Relaxed structures from a DFT study of Al on Ga's site next to a vacancy of Ga in InGaZnO4 (P2/m); Ga and Zn ordered in rows

They can include metastable forms, forms that only their symmetry keeps from distorting, and reference structures, such as a clean host or a free molecule. Many lattices were held, and may come from another functional. Learned potentials proposed many of the starting structures, and made any amorphous part.

A supercell with the defect (1 Al, 22 Ga, 24 In, 96 O and 24 Zn atoms, charge -2, net moment 1 μB), relaxed in HSE06:
167
Lattice="-6.6269 -7.6318 8.5523 -6.6422 7.5823 -8.6074 -3.3892 -9.5682 -8.6349" pbc="T T T"
Zn -9.999 -2.041 -17.129
O -9.954 -2.253 -15.151
Ga -8.354 -2.94 -14.717
O -13.357 -5.805 -12.804
O -6.678 -5.788 -12.754
O -8.347 -2.926 -12.788
O -9.992 -5.752 -12.708
O -11.657 -2.915 -12.678
O -8.323 2.794 -12.667
O -10.012 -0.07 -12.607
In -11.668 -4.821 -11.704
In -8.361 -4.814 -11.676
In -6.694 -1.96 -11.659
In -10.01 -1.937 -11.687
In -8.389 0.867 -11.658
O -11.673 -6.73 -10.713
O -6.735 -3.869 -10.659
O -8.386 -6.707 -10.562
O -10.011 -3.857 -10.555
O -8.32 -1.056 -10.613
Zn -11.674 -6.748 -8.712
Zn -6.7 -3.834 -8.668
Zn -8.346 -0.999 -8.66
Ga -6.75 -9.606 -8.616
O -13.366 -7.749 -8.615
Al -14.867 -6.683 -8.61
Ga -8.381 -6.745 -8.605
Ga -10.026 -3.879 -8.618
Ga -5.021 -0.989 -8.597
Ga -6.683 1.858 -8.592
O -6.809 -7.747 -8.508
Zn -5.061 -6.669 -8.511
O -8.416 -4.852 -8.408
O -4.972 -4.676 -8.437
O -10.065 -1.998 -8.374
O -6.716 3.739 -8.378
O -9.983 -7.677 -8.336
O -11.627 -4.803 -8.317
O -6.622 -1.888 -8.272
O -8.284 0.944 -8.265
O -14.83 -6.665 -6.797
O -13.39 -9.635 -6.523
O -6.75 -9.605 -6.468
O -8.419 -6.765 -6.473
O -5.226 -6.529 -6.531
O -3.412 -3.876 -6.454
O -11.625 -6.721 -6.376
O -10.053 -3.913 -6.446
O -11.7 -1.035 -6.432
O -5.039 -0.995 -6.409
O -6.691 1.853 -6.426
O -8.371 4.684 -6.425
O -9.964 -9.557 -6.336
O -13.27 -3.843 -6.34
O -6.629 -3.779 -6.349
O -8.273 -0.952 -6.319
O -9.929 1.89 -6.317
O -4.869 4.735 -6.308
Ga -8.344 -10.524 -6.154
Ga -10.013 -7.676 -6.167
Ga -11.665 -4.837 -6.172
Zn -11.689 -10.545 -6.095
Zn -5.017 -10.488 -6.051
Zn -13.411 -7.703 -6.086
Zn -8.319 -4.827 -6.089
Ga -5.025 -4.792 -6.12
Zn -9.993 -1.97 -6.066
Ga -6.648 -1.914 -6.146
Ga -8.3 0.937 -6.131
Zn -6.633 3.814 -6.063
Zn -6.66 -7.663 -6.048
Zn -3.339 -1.945 -6.037
Zn -4.983 0.941 -6.029
O -8.338 -10.529 -4.217
O -10.009 -7.668 -4.222
O -11.657 -4.842 -4.227
O -5.013 -4.777 -4.182
O -13.294 -1.954 -4.18
O -6.653 -1.937 -4.201
O -8.299 0.934 -4.199
O -9.997 -13.393 -4.051
O -11.661 -10.539 -4.107
O -13.307 -7.678 -4.112
O -6.671 -7.653 -4.066
O -8.299 -4.8 -4.094
O -9.966 -1.948 -4.084
O -3.301 -1.919 -4.049
O -11.61 0.915 -4.028
O -4.947 0.963 -4.048
In -8.346 -12.429 -3.052
In -10.001 -9.57 -3.139
In -6.68 -9.561 -3.072
In -11.667 -6.73 -3.106
In -8.327 -6.715 -3.088
In -4.989 -6.715 -3.086
In -13.31 -3.89 -3.116
In -9.98 -3.87 -3.109
In -6.656 -3.852 -3.073
In -3.347 -3.833 -3.052
In -8.299 -0.994 -3.113
In -4.988 -0.975 -3.085
In -6.632 1.89 -3.076
In -11.663 -12.446 -3.027
In -11.625 -1.009 -3.006
In -1.668 -0.969 -2.976
In -9.95 1.871 -3.027
In -3.312 1.895 -2.963
O -6.689 -11.475 -2.086
O -8.372 -8.628 -2.089
O -10.008 -5.785 -2.101
O -11.655 -2.973 -2.105
O -5.03 -2.88 -2.064
O -6.663 -0.038 -2.087
O -11.681 -14.371 -2.019
O -9.988 -11.427 -2.02
O -11.643 -8.624 -1.983
O -13.314 -5.789 -1.977
O -6.656 -5.756 -1.958
O -3.385 -5.692 -2.01
O -8.306 -2.903 -1.972
O -9.901 -0.056 -2.006
O -8.326 -14.32 -1.914
O -5.067 -8.628 -1.898
O -1.674 -2.901 -1.923
O -3.357 -0.038 -1.94
Ga -9.99 -11.458 -0.065
Zn -6.691 -11.452 -0.091
Zn -8.324 -8.603 -0.108
Zn -9.96 -5.771 -0.113
Zn -3.361 -5.728 -0.052
Zn -11.597 -2.938 -0.108
Zn -5.001 -2.889 -0.081
Zn -6.638 -0.034 -0.105
O -9.808 -15.183 0.049
O -8.395 -12.431 0.01
Ga -5.044 -8.611 0.012
Ga -6.67 -5.76 -0.016
Ga -8.312 -2.911 -0.026
Ga -1.702 -2.878 0.032
Ga -9.933 -0.049 -0.048
O -11.469 -1.024 0.111
O -1.78 -1.017 0.135
O -10.034 -9.574 0.179
O -11.688 -6.739 0.166
O -5.071 -6.728 0.225
O -6.707 -3.885 0.184
O -8.328 -1.035 0.186
O -6.643 -9.529 0.328
O -8.26 -6.679 0.288
O -9.888 -3.852 0.272
O -3.306 -3.795 0.334
O -4.961 -0.963 0.327
O -6.697 -5.762 2.185
O -8.325 -2.921 2.159
O -8.254 -8.559 2.284
O -9.879 -5.724 2.267
O -4.934 -2.843 2.297
Zn -8.377 -12.496 2.519
Ga -6.653 -9.55 2.483
Ga -8.28 -6.691 2.513
Ga -9.907 -3.851 2.491
Ga -3.319 -3.808 2.496
Zn -4.997 -6.687 2.593
Zn -6.636 -3.833 2.6
O -8.288 -6.688 4.451
In -6.623 -5.731 5.61
O -6.657 -7.647 6.604
